Relaxed structures: GaAs/In0.5625Al0.4375As0.5P0.5 on GaAs(001)

Each layer is strained to the substrate's lattice, and an alloy is one quasirandom cell.

A superlattice of the two layers (Al10As36Ga24In14P12), relaxed in r2SCAN:
96
Lattice="7.9917 0 0 0 7.9917 0 0 0 34.7619" pbc="T T T"
Ga 7.961 0.018 0.671
Ga 4.019 0.061 0.746
Ga 7.972 3.984 0.681
Ga 4.01 3.939 0.751
As 1.977 0.029 2.093
As 6.009 0.012 2.148
As 1.979 3.972 2.106
As 6.009 3.99 2.145
Ga 1.982 1.997 3.54
Ga 1.992 5.999 3.492
Ga 5.997 5.995 3.538
Ga 6.008 2.002 3.558
As 3.991 1.998 4.942
As 0.01 5.995 4.935
As 3.984 5.996 4.928
As 0.004 1.998 4.967
Ga 0.004 4.003 6.357
Ga 3.991 3.999 6.35
Ga 0.003 7.986 6.358
Ga 3.992 7.99 6.353
As 1.996 3.998 7.766
As 5.995 3.999 7.762
As 1.996 7.99 7.767
As 5.995 7.989 7.763
Ga 1.994 1.998 9.173
Ga 5.999 1.998 9.175
Ga 1.994 5.993 9.174
Ga 5.998 5.994 9.176
As 0.004 1.997 10.602
As 3.993 1.998 10.573
As 0.003 5.994 10.598
As 3.994 5.993 10.568
Ga 0.004 3.998 12.019
Ga 3.993 3.999 11.975
Ga 0.007 7.988 12.021
Ga 3.989 7.987 11.974
As 2.025 4.004 13.416
As 5.969 4 13.398
As 2.026 7.981 13.424
As 5.967 7.986 13.392
Ga 2.045 2.001 14.819
Ga 5.95 1.993 14.792
Ga 5.955 5.997 14.812
Ga 2.044 5.987 14.859
As 7.982 1.992 16.108
As 7.971 5.995 16.159
As 4.01 2 16.298
As 4.028 5.986 16.336
Al 4.02 0.014 17.741
In 7.962 0.022 17.766
Al 4.055 3.974 17.763
In 7.925 3.967 17.752
As 2.106 0.01 19.219
As 2.087 3.992 19.172
As 5.876 0.105 19.312
P 5.891 3.89 19.25
In 5.965 5.928 20.748
In 2.043 2.024 20.84
Al 5.949 2.073 20.764
In 2.012 5.977 20.813
P 7.862 2.02 22.149
P 4.132 2.127 22.283
P 7.965 5.978 22.273
As 4.012 5.88 22.44
In 7.901 0.035 23.73
In 4.073 0.093 23.777
Al 4.034 3.904 23.838
In 7.954 3.96 23.784
P 2.095 3.859 25.185
As 1.986 0.115 25.281
P 5.895 3.973 25.302
P 5.992 0.011 25.396
Al 5.944 5.969 26.625
Al 5.995 2.015 26.668
Al 2.002 2.065 26.707
In 2.077 5.916 26.677
P 7.98 2.05 27.934
As 7.88 5.953 28.049
As 4.016 2.018 28.148
As 4.145 5.973 28.277
In 7.953 0.086 29.513
Al 4.038 0.039 29.606
In 7.9 3.914 29.623
Al 4.085 3.951 29.67
As 2.069 0.023 31.005
As 2.077 3.978 31.026
As 5.923 0.141 31.141
P 5.904 3.86 31.179
In 1.971 6.002 32.614
In 6.007 5.968 32.575
In 2.023 1.997 32.676
Al 5.967 2.034 32.682
P 4.093 2.003 34.142
P 7.895 2.007 34.083
As 4.002 5.997 34.202
P 7.974 5.993 34.156
